Relaxed surfaces of Y3Ir2In3 (P-62m)

Miller indices refer to the conventional cell with roughly a = 7.6 Å, c = 3.7 Å. A slab's termination, or an adsorbate's site, needn't be the most stable one. Unless it was free, the lattice is the bulk crystal's, which may come from another functional.

A (10-10) slab (12 In, 8 Ir and 12 Y atoms), relaxed in RPBE:
32
Lattice="3.7544 0 0 0 15.335 0 0 0 28.5805" pbc="T T F"
In 1.877 9.331 7.648
Y 0 12.055 7.929
In 1.877 6.517 9.002
In 1.877 14.476 9.164
Ir 1.877 11.47 9.805
Ir 1.877 3.977 10.142
Y 0 1.751 10.325
Y 0 9.167 10.49
Y 0 13.207 11.52
Y 0 5.438 11.565
Ir 1.877 0.113 11.945
Ir 1.877 7.688 12.128
In 1.877 2.887 12.718
In 1.877 10.625 12.7
Y 0 0.606 14.29
In 1.877 5.661 14.29
Y 0 8.307 14.29
In 1.877 13.389 14.29
In 1.877 2.887 15.862
In 1.877 10.625 15.881
Ir 1.877 7.688 16.453
Ir 1.877 0.113 16.636
Y 0 5.438 17.016
Y 0 13.207 17.061
Y 0 9.167 18.09
Y 0 1.751 18.255
Ir 1.877 3.977 18.438
Ir 1.877 11.47 18.776
In 1.877 14.476 19.416
In 1.877 6.517 19.578
Y 0 12.055 20.652
In 1.877 9.331 20.932

A (10-10) slab with N added as an adsorbate (24 In, 16 Ir, 1 N and 24 Y atoms), relaxed in RPBE with the first 48 atoms held:
65
Lattice="7.5088 0 0 0 15.335 0 0 0 28.5805" pbc="T T F"
In 1.877 9.331 6.398
In 5.632 9.331 6.398
Y 0 12.055 6.679
Y 3.754 12.055 6.679
In 1.877 6.517 7.752
In 5.632 6.517 7.752
In 1.877 14.476 7.914
In 5.632 14.476 7.914
Ir 1.877 11.47 8.555
Ir 5.632 11.47 8.555
Ir 1.877 3.977 8.892
Ir 5.632 3.977 8.892
Y 0 1.751 9.075
Y 3.754 1.751 9.075
Y 0 9.167 9.24
Y 3.754 9.167 9.24
Y 0 5.438 10.315
Y 3.754 5.438 10.315
Y 0 13.207 10.27
Y 3.754 13.207 10.27
Ir 1.877 0.113 10.695
Ir 5.632 0.113 10.695
Ir 1.877 7.688 10.878
Ir 5.632 7.688 10.878
In 1.877 10.625 11.45
In 5.632 10.625 11.45
In 1.877 2.887 11.468
In 5.632 2.887 11.468
Y 0 0.606 13.04
Y 3.754 0.606 13.04
In 1.877 5.661 13.04
In 5.632 5.661 13.04
Y 0 8.307 13.04
Y 3.754 8.307 13.04
In 1.877 13.389 13.04
In 5.632 13.389 13.04
In 1.877 2.887 14.612
In 5.632 2.887 14.612
In 1.877 10.625 14.631
In 5.632 10.625 14.631
Ir 1.877 7.688 15.203
Ir 5.632 7.688 15.203
Ir 1.877 0.113 15.386
Ir 5.632 0.113 15.386
Y 0 5.438 15.766
Y 3.754 5.438 15.766
Y 0 13.207 15.811
Y 3.754 13.207 15.811
Y 0 9.161 16.842
Y 3.754 9.233 16.795
Y 0 1.501 16.969
Y 3.754 1.691 17.021
Ir 1.866 4.027 17.435
Ir 5.643 4.027 17.435
Ir 1.874 11.468 17.542
Ir 5.635 11.468 17.542
N 0 3.723 17.76
In 2.071 6.659 18.235
In 5.438 6.659 18.235
In 1.897 14.422 18.188
In 5.612 14.422 18.188
Y 0 12.025 19.424
Y 3.754 12.05 19.423
In 1.931 9.34 19.719
In 5.578 9.34 19.719

A (10-10) slab with N added as an adsorbate (24 In, 16 Ir, 1 N and 24 Y atoms), relaxed in RPBE with the first 48 atoms held:
65
Lattice="7.5088 0 0 0 15.335 0 0 0 28.5805" pbc="T T F"
In 1.877 9.331 6.398
In 5.632 9.331 6.398
Y 0 12.055 6.679
Y 3.754 12.055 6.679
In 1.877 6.517 7.752
In 5.632 6.517 7.752
In 1.877 14.476 7.914
In 5.632 14.476 7.914
Ir 1.877 11.47 8.555
Ir 5.632 11.47 8.555
Ir 1.877 3.977 8.892
Ir 5.632 3.977 8.892
Y 0 1.751 9.075
Y 3.754 1.751 9.075
Y 0 9.167 9.24
Y 3.754 9.167 9.24
Y 0 5.438 10.315
Y 3.754 5.438 10.315
Y 0 13.207 10.27
Y 3.754 13.207 10.27
Ir 1.877 0.113 10.695
Ir 5.632 0.113 10.695
Ir 1.877 7.688 10.878
Ir 5.632 7.688 10.878
In 1.877 10.625 11.45
In 5.632 10.625 11.45
In 1.877 2.887 11.468
In 5.632 2.887 11.468
Y 0 0.606 13.04
Y 3.754 0.606 13.04
In 1.877 5.661 13.04
In 5.632 5.661 13.04
Y 0 8.307 13.04
Y 3.754 8.307 13.04
In 1.877 13.389 13.04
In 5.632 13.389 13.04
In 1.877 2.887 14.612
In 5.632 2.887 14.612
In 1.877 10.625 14.631
In 5.632 10.625 14.631
Ir 1.877 7.688 15.203
Ir 5.632 7.688 15.203
Ir 1.877 0.113 15.386
Ir 5.632 0.113 15.386
Y 0 5.438 15.766
Y 3.754 5.438 15.766
Y 0 13.207 15.811
Y 3.754 13.207 15.811
Y 0.023 9.238 16.844
Y 3.729 9.237 16.84
Y 3.766 1.77 16.995
Y 7.498 1.767 16.993
Ir 1.877 3.98 17.195
Ir 5.633 3.986 17.195
Ir 1.882 11.54 17.324
Ir 5.632 11.449 17.471
In 5.631 14.448 18.207
In 1.877 6.523 18.305
In 5.629 6.512 18.346
In 1.876 14.736 18.298
N 1.877 12.668 19.123
Y 7.411 11.991 19.548
Y 3.853 11.998 19.552
In 5.622 9.241 19.715
In 1.878 9.232 19.765

A (10-10) slab with N added as an adsorbate (24 In, 16 Ir, 1 N and 24 Y atoms), relaxed in RPBE with the first 48 atoms held:
65
Lattice="7.5088 0 0 0 15.335 0 0 0 28.5805" pbc="T T F"
In 1.877 9.331 6.398
In 5.632 9.331 6.398
Y 0 12.055 6.679
Y 3.754 12.055 6.679
In 1.877 6.517 7.752
In 5.632 6.517 7.752
In 1.877 14.476 7.914
In 5.632 14.476 7.914
Ir 1.877 11.47 8.555
Ir 5.632 11.47 8.555
Ir 1.877 3.977 8.892
Ir 5.632 3.977 8.892
Y 0 1.751 9.075
Y 3.754 1.751 9.075
Y 0 9.167 9.24
Y 3.754 9.167 9.24
Y 0 5.438 10.315
Y 3.754 5.438 10.315
Y 0 13.207 10.27
Y 3.754 13.207 10.27
Ir 1.877 0.113 10.695
Ir 5.632 0.113 10.695
Ir 1.877 7.688 10.878
Ir 5.632 7.688 10.878
In 1.877 10.625 11.45
In 5.632 10.625 11.45
In 1.877 2.887 11.468
In 5.632 2.887 11.468
Y 0 0.606 13.04
Y 3.754 0.606 13.04
In 1.877 5.661 13.04
In 5.632 5.661 13.04
Y 0 8.307 13.04
Y 3.754 8.307 13.04
In 1.877 13.389 13.04
In 5.632 13.389 13.04
In 1.877 2.887 14.612
In 5.632 2.887 14.612
In 1.877 10.625 14.631
In 5.632 10.625 14.631
Ir 1.877 7.688 15.203
Ir 5.632 7.688 15.203
Ir 1.877 0.113 15.386
Ir 5.632 0.113 15.386
Y 0 5.438 15.766
Y 3.754 5.438 15.766
Y 0 13.207 15.811
Y 3.754 13.207 15.811
Y 3.762 9.21 16.801
Y 7.503 9.218 16.836
Y 3.767 1.77 16.991
Y 7.498 1.77 16.986
Ir 1.88 3.947 17.197
Ir 5.632 3.989 17.197
Ir 1.891 11.382 17.43
Ir 5.617 11.482 17.486
In 1.871 14.541 18.136
In 5.641 14.541 18.139
In 1.845 6.505 18.259
In 5.641 6.585 18.28
Y 3.821 12.218 19.519
Y 7.439 12.173 19.5
N 1.885 11.332 19.563
In 5.57 9.405 19.659
In 2.041 9.123 19.934

A (10-10) slab with O added as an adsorbate (24 In, 16 Ir, 1 O and 24 Y atoms), relaxed in RPBE with the first 48 atoms held:
65
Lattice="7.5088 0 0 0 15.335 0 0 0 28.5805" pbc="T T F"
In 1.877 9.331 6.398
In 5.632 9.331 6.398
Y 0 12.055 6.679
Y 3.754 12.055 6.679
In 1.877 6.517 7.752
In 5.632 6.517 7.752
In 1.877 14.476 7.914
In 5.632 14.476 7.914
Ir 1.877 11.47 8.555
Ir 5.632 11.47 8.555
Ir 1.877 3.977 8.892
Ir 5.632 3.977 8.892
Y 0 1.751 9.075
Y 3.754 1.751 9.075
Y 0 9.167 9.24
Y 3.754 9.167 9.24
Y 0 5.438 10.315
Y 3.754 5.438 10.315
Y 0 13.207 10.27
Y 3.754 13.207 10.27
Ir 1.877 0.113 10.695
Ir 5.632 0.113 10.695
Ir 1.877 7.688 10.878
Ir 5.632 7.688 10.878
In 1.877 10.625 11.45
In 5.632 10.625 11.45
In 1.877 2.887 11.468
In 5.632 2.887 11.468
Y 0 0.606 13.04
Y 3.754 0.606 13.04
In 1.877 5.661 13.04
In 5.632 5.661 13.04
Y 0 8.307 13.04
Y 3.754 8.307 13.04
In 1.877 13.389 13.04
In 5.632 13.389 13.04
In 1.877 2.887 14.612
In 5.632 2.887 14.612
In 1.877 10.625 14.631
In 5.632 10.625 14.631
Ir 1.877 7.688 15.203
Ir 5.632 7.688 15.203
Ir 1.877 0.113 15.386
Ir 5.632 0.113 15.386
Y 0 5.438 15.766
Y 3.754 5.438 15.766
Y 0 13.207 15.811
Y 3.754 13.207 15.811
Y 3.774 9.24 16.806
Y 7.49 9.249 16.859
Y 3.773 1.749 16.999
Y 7.49 1.744 16.992
Ir 1.874 3.941 17.184
Ir 5.632 3.982 17.198
Ir 1.896 11.471 17.483
Ir 5.612 11.491 17.554
In 1.871 14.501 18.07
In 5.633 14.394 18.17
In 5.618 6.563 18.302
In 1.885 6.415 18.364
In 1.967 9.21 19.575
In 5.553 9.44 19.599
Y 0.214 12.11 19.636
Y 3.528 12.158 19.669
O 1.854 12.402 20.857

A (10-10) slab with H added as an adsorbate (1 H, 24 In, 16 Ir and 24 Y atoms), relaxed in RPBE with the first 48 atoms held:
65
Lattice="7.5088 0 0 0 15.335 0 0 0 28.5805" pbc="T T F"
In 1.877 9.331 6.398
In 5.632 9.331 6.398
Y 0 12.055 6.679
Y 3.754 12.055 6.679
In 1.877 6.517 7.752
In 5.632 6.517 7.752
In 1.877 14.476 7.914
In 5.632 14.476 7.914
Ir 1.877 11.47 8.555
Ir 5.632 11.47 8.555
Ir 1.877 3.977 8.892
Ir 5.632 3.977 8.892
Y 0 1.751 9.075
Y 3.754 1.751 9.075
Y 0 9.167 9.24
Y 3.754 9.167 9.24
Y 0 5.438 10.315
Y 3.754 5.438 10.315
Y 0 13.207 10.27
Y 3.754 13.207 10.27
Ir 1.877 0.113 10.695
Ir 5.632 0.113 10.695
Ir 1.877 7.688 10.878
Ir 5.632 7.688 10.878
In 1.877 10.625 11.45
In 5.632 10.625 11.45
In 1.877 2.887 11.468
In 5.632 2.887 11.468
Y 0 0.606 13.04
Y 3.754 0.606 13.04
In 1.877 5.661 13.04
In 5.632 5.661 13.04
Y 0 8.307 13.04
Y 3.754 8.307 13.04
In 1.877 13.389 13.04
In 5.632 13.389 13.04
In 1.877 2.887 14.612
In 5.632 2.887 14.612
In 1.877 10.625 14.631
In 5.632 10.625 14.631
Ir 1.877 7.688 15.203
Ir 5.632 7.688 15.203
Ir 1.877 0.113 15.386
Ir 5.632 0.113 15.386
Y 0 5.438 15.766
Y 3.754 5.438 15.766
Y 0 13.207 15.811
Y 3.754 13.207 15.811
Y 3.766 9.187 16.832
Y 7.497 9.195 16.84
Y 0.007 1.757 16.989
Y 3.748 1.76 16.99
Ir 5.632 3.987 17.189
Ir 1.875 3.972 17.277
Ir 1.884 11.477 17.541
Ir 5.625 11.491 17.528
In 1.871 6.678 18.17
In 1.876 14.479 18.153
In 5.633 14.486 18.164
In 5.643 6.558 18.294
H 1.865 4.23 18.885
Y 3.757 12.075 19.417
Y 7.507 12.064 19.407
In 5.611 9.345 19.697
In 1.899 9.368 19.727

A (10-10) slab with H added as an adsorbate (1 H, 24 In, 16 Ir and 24 Y atoms), relaxed in RPBE with the first 48 atoms held:
65
Lattice="7.5088 0 0 0 15.335 0 0 0 28.5805" pbc="T T F"
In 1.877 9.331 6.398
In 5.632 9.331 6.398
Y 0 12.055 6.679
Y 3.754 12.055 6.679
In 1.877 6.517 7.752
In 5.632 6.517 7.752
In 1.877 14.476 7.914
In 5.632 14.476 7.914
Ir 1.877 11.47 8.555
Ir 5.632 11.47 8.555
Ir 1.877 3.977 8.892
Ir 5.632 3.977 8.892
Y 0 1.751 9.075
Y 3.754 1.751 9.075
Y 0 9.167 9.24
Y 3.754 9.167 9.24
Y 0 5.438 10.315
Y 3.754 5.438 10.315
Y 0 13.207 10.27
Y 3.754 13.207 10.27
Ir 1.877 0.113 10.695
Ir 5.632 0.113 10.695
Ir 1.877 7.688 10.878
Ir 5.632 7.688 10.878
In 1.877 10.625 11.45
In 5.632 10.625 11.45
In 1.877 2.887 11.468
In 5.632 2.887 11.468
Y 0 0.606 13.04
Y 3.754 0.606 13.04
In 1.877 5.661 13.04
In 5.632 5.661 13.04
Y 0 8.307 13.04
Y 3.754 8.307 13.04
In 1.877 13.389 13.04
In 5.632 13.389 13.04
In 1.877 2.887 14.612
In 5.632 2.887 14.612
In 1.877 10.625 14.631
In 5.632 10.625 14.631
Ir 1.877 7.688 15.203
Ir 5.632 7.688 15.203
Ir 1.877 0.113 15.386
Ir 5.632 0.113 15.386
Y 0 5.438 15.766
Y 3.754 5.438 15.766
Y 0 13.207 15.811
Y 3.754 13.207 15.811
Y 3.76 9.216 16.846
Y 7.504 9.204 16.821
Y 3.762 1.745 16.997
Y 7.501 1.751 17
Ir 1.879 3.964 17.183
Ir 5.631 3.976 17.192
Ir 1.863 11.484 17.476
Ir 5.644 11.484 17.576
In 1.88 14.494 18.115
In 5.629 14.414 18.16
In 1.884 6.477 18.335
In 5.627 6.528 18.322
Y 0.125 12.089 19.513
Y 3.631 12.068 19.492
In 5.673 9.371 19.628
In 1.826 9.246 19.651
H 1.887 12.376 20.797

A (10-10) slab with H added as an adsorbate (1 H, 24 In, 16 Ir and 24 Y atoms), relaxed in RPBE with the first 48 atoms held:
65
Lattice="7.5088 0 0 0 15.335 0 0 0 28.5805" pbc="T T F"
In 1.877 9.331 6.398
In 5.632 9.331 6.398
Y 0 12.055 6.679
Y 3.754 12.055 6.679
In 1.877 6.517 7.752
In 5.632 6.517 7.752
In 1.877 14.476 7.914
In 5.632 14.476 7.914
Ir 1.877 11.47 8.555
Ir 5.632 11.47 8.555
Ir 1.877 3.977 8.892
Ir 5.632 3.977 8.892
Y 0 1.751 9.075
Y 3.754 1.751 9.075
Y 0 9.167 9.24
Y 3.754 9.167 9.24
Y 0 5.438 10.315
Y 3.754 5.438 10.315
Y 0 13.207 10.27
Y 3.754 13.207 10.27
Ir 1.877 0.113 10.695
Ir 5.632 0.113 10.695
Ir 1.877 7.688 10.878
Ir 5.632 7.688 10.878
In 1.877 10.625 11.45
In 5.632 10.625 11.45
In 1.877 2.887 11.468
In 5.632 2.887 11.468
Y 0 0.606 13.04
Y 3.754 0.606 13.04
In 1.877 5.661 13.04
In 5.632 5.661 13.04
Y 0 8.307 13.04
Y 3.754 8.307 13.04
In 1.877 13.389 13.04
In 5.632 13.389 13.04
In 1.877 2.887 14.612
In 5.632 2.887 14.612
In 1.877 10.625 14.631
In 5.632 10.625 14.631
Ir 1.877 7.688 15.203
Ir 5.632 7.688 15.203
Ir 1.877 0.113 15.386
Ir 5.632 0.113 15.386
Y 0 5.438 15.766
Y 3.754 5.438 15.766
Y 0 13.207 15.811
Y 3.754 13.207 15.811
Y 0.007 9.204 16.825
Y 3.747 9.204 16.825
Y 3.762 1.737 16.995
Y 7.501 1.737 16.995
Ir 1.877 3.974 17.186
Ir 5.632 4.047 17.417
Ir 1.877 11.492 17.522
Ir 5.632 11.475 17.535
H 5.632 2.49 18.13
In 5.632 6.647 18.201
In 1.877 14.482 18.162
In 5.632 14.47 18.167
In 1.877 6.554 18.289
Y 0.008 12.057 19.411
Y 3.747 12.057 19.411
In 1.877 9.343 19.695
In 5.632 9.334 19.672

A (10-10) slab with S added as an adsorbate (24 In, 16 Ir, 1 S and 24 Y atoms), relaxed in RPBE with the first 48 atoms held:
65
Lattice="7.5088 0 0 0 15.335 0 0 0 28.5805" pbc="T T F"
In 1.877 9.331 6.398
In 5.632 9.331 6.398
Y 0 12.055 6.679
Y 3.754 12.055 6.679
In 1.877 6.517 7.752
In 5.632 6.517 7.752
In 1.877 14.476 7.914
In 5.632 14.476 7.914
Ir 1.877 11.47 8.555
Ir 5.632 11.47 8.555
Ir 1.877 3.977 8.892
Ir 5.632 3.977 8.892
Y 0 1.751 9.075
Y 3.754 1.751 9.075
Y 0 9.167 9.24
Y 3.754 9.167 9.24
Y 0 5.438 10.315
Y 3.754 5.438 10.315
Y 0 13.207 10.27
Y 3.754 13.207 10.27
Ir 1.877 0.113 10.695
Ir 5.632 0.113 10.695
Ir 1.877 7.688 10.878
Ir 5.632 7.688 10.878
In 1.877 10.625 11.45
In 5.632 10.625 11.45
In 1.877 2.887 11.468
In 5.632 2.887 11.468
Y 0 0.606 13.04
Y 3.754 0.606 13.04
In 1.877 5.661 13.04
In 5.632 5.661 13.04
Y 0 8.307 13.04
Y 3.754 8.307 13.04
In 1.877 13.389 13.04
In 5.632 13.389 13.04
In 1.877 2.887 14.612
In 5.632 2.887 14.612
In 1.877 10.625 14.631
In 5.632 10.625 14.631
Ir 1.877 7.688 15.203
Ir 5.632 7.688 15.203
Ir 1.877 0.113 15.386
Ir 5.632 0.113 15.386
Y 0 5.438 15.766
Y 3.754 5.438 15.766
Y 0 13.207 15.811
Y 3.754 13.207 15.811
Y 0 9.217 16.835
Y 3.755 9.217 16.835
Y 3.763 1.73 16.995
Y 7.5 1.73 16.995
Ir 1.877 3.926 17.193
Ir 5.632 3.966 17.185
Ir 1.877 11.495 17.482
Ir 5.632 11.501 17.528
In 1.877 14.461 18.12
In 5.632 14.424 18.168
In 5.632 6.51 18.303
In 1.877 6.428 18.359
Y 0.09 12.062 19.523
Y 3.664 12.062 19.523
In 1.877 9.323 19.604
In 5.632 9.317 19.552
S 1.877 11.327 21.395

A (10-10) slab with S added as an adsorbate (24 In, 16 Ir, 1 S and 24 Y atoms), relaxed in RPBE with the first 48 atoms held:
65
Lattice="7.5088 0 0 0 15.335 0 0 0 28.5805" pbc="T T F"
In 1.877 9.331 6.398
In 5.632 9.331 6.398
Y 0 12.055 6.679
Y 3.754 12.055 6.679
In 1.877 6.517 7.752
In 5.632 6.517 7.752
In 1.877 14.476 7.914
In 5.632 14.476 7.914
Ir 1.877 11.47 8.555
Ir 5.632 11.47 8.555
Ir 1.877 3.977 8.892
Ir 5.632 3.977 8.892
Y 0 1.751 9.075
Y 3.754 1.751 9.075
Y 0 9.167 9.24
Y 3.754 9.167 9.24
Y 0 5.438 10.315
Y 3.754 5.438 10.315
Y 0 13.207 10.27
Y 3.754 13.207 10.27
Ir 1.877 0.113 10.695
Ir 5.632 0.113 10.695
Ir 1.877 7.688 10.878
Ir 5.632 7.688 10.878
In 1.877 10.625 11.45
In 5.632 10.625 11.45
In 1.877 2.887 11.468
In 5.632 2.887 11.468
Y 0 0.606 13.04
Y 3.754 0.606 13.04
In 1.877 5.661 13.04
In 5.632 5.661 13.04
Y 0 8.307 13.04
Y 3.754 8.307 13.04
In 1.877 13.389 13.04
In 5.632 13.389 13.04
In 1.877 2.887 14.612
In 5.632 2.887 14.612
In 1.877 10.625 14.631
In 5.632 10.625 14.631
Ir 1.877 7.688 15.203
Ir 5.632 7.688 15.203
Ir 1.877 0.113 15.386
Ir 5.632 0.113 15.386
Y 0 5.438 15.766
Y 3.754 5.438 15.766
Y 0 13.207 15.811
Y 3.754 13.207 15.811
Y 0.014 9.201 16.837
Y 3.742 9.192 16.82
Y 0.018 1.764 16.992
Y 3.737 1.766 16.995
Ir 1.877 3.983 17.198
Ir 5.632 3.975 17.191
Ir 1.884 11.461 17.519
Ir 5.621 11.469 17.498
In 1.874 14.448 18.11
In 5.639 14.502 18.169
In 5.633 6.501 18.328
In 1.876 6.521 18.354
Y 3.844 12.138 19.501
Y 7.419 12.119 19.489
In 5.601 9.302 19.613
In 1.905 9.389 19.608
S 5.642 13.632 20.776

A (10-10) slab with S added as an adsorbate (24 In, 16 Ir, 1 S and 24 Y atoms), relaxed in RPBE with the first 48 atoms held:
65
Lattice="7.5088 0 0 0 15.335 0 0 0 28.5805" pbc="T T F"
In 1.877 9.331 6.398
In 5.632 9.331 6.398
Y 0 12.055 6.679
Y 3.754 12.055 6.679
In 1.877 6.517 7.752
In 5.632 6.517 7.752
In 1.877 14.476 7.914
In 5.632 14.476 7.914
Ir 1.877 11.47 8.555
Ir 5.632 11.47 8.555
Ir 1.877 3.977 8.892
Ir 5.632 3.977 8.892
Y 0 1.751 9.075
Y 3.754 1.751 9.075
Y 0 9.167 9.24
Y 3.754 9.167 9.24
Y 0 5.438 10.315
Y 3.754 5.438 10.315
Y 0 13.207 10.27
Y 3.754 13.207 10.27
Ir 1.877 0.113 10.695
Ir 5.632 0.113 10.695
Ir 1.877 7.688 10.878
Ir 5.632 7.688 10.878
In 1.877 10.625 11.45
In 5.632 10.625 11.45
In 1.877 2.887 11.468
In 5.632 2.887 11.468
Y 0 0.606 13.04
Y 3.754 0.606 13.04
In 1.877 5.661 13.04
In 5.632 5.661 13.04
Y 0 8.307 13.04
Y 3.754 8.307 13.04
In 1.877 13.389 13.04
In 5.632 13.389 13.04
In 1.877 2.887 14.612
In 5.632 2.887 14.612
In 1.877 10.625 14.631
In 5.632 10.625 14.631
Ir 1.877 7.688 15.203
Ir 5.632 7.688 15.203
Ir 1.877 0.113 15.386
Ir 5.632 0.113 15.386
Y 0 5.438 15.766
Y 3.754 5.438 15.766
Y 0 13.207 15.811
Y 3.754 13.207 15.811
Y 0 9.186 16.811
Y 3.754 1.818 16.95
Y 3.754 9.175 16.861
Y 0 1.691 17.137
Ir 1.852 3.979 17.199
Ir 5.656 3.979 17.199
Ir 1.844 11.541 17.548
Ir 5.665 11.54 17.548
In 2.111 14.452 18.084
In 5.398 14.452 18.085
In 1.849 6.547 18.306
In 5.66 6.547 18.306
Y 3.754 11.912 19.422
Y 0 12.259 19.452
S 0 15.143 19.51
In 1.719 9.366 19.688
In 5.79 9.366 19.687
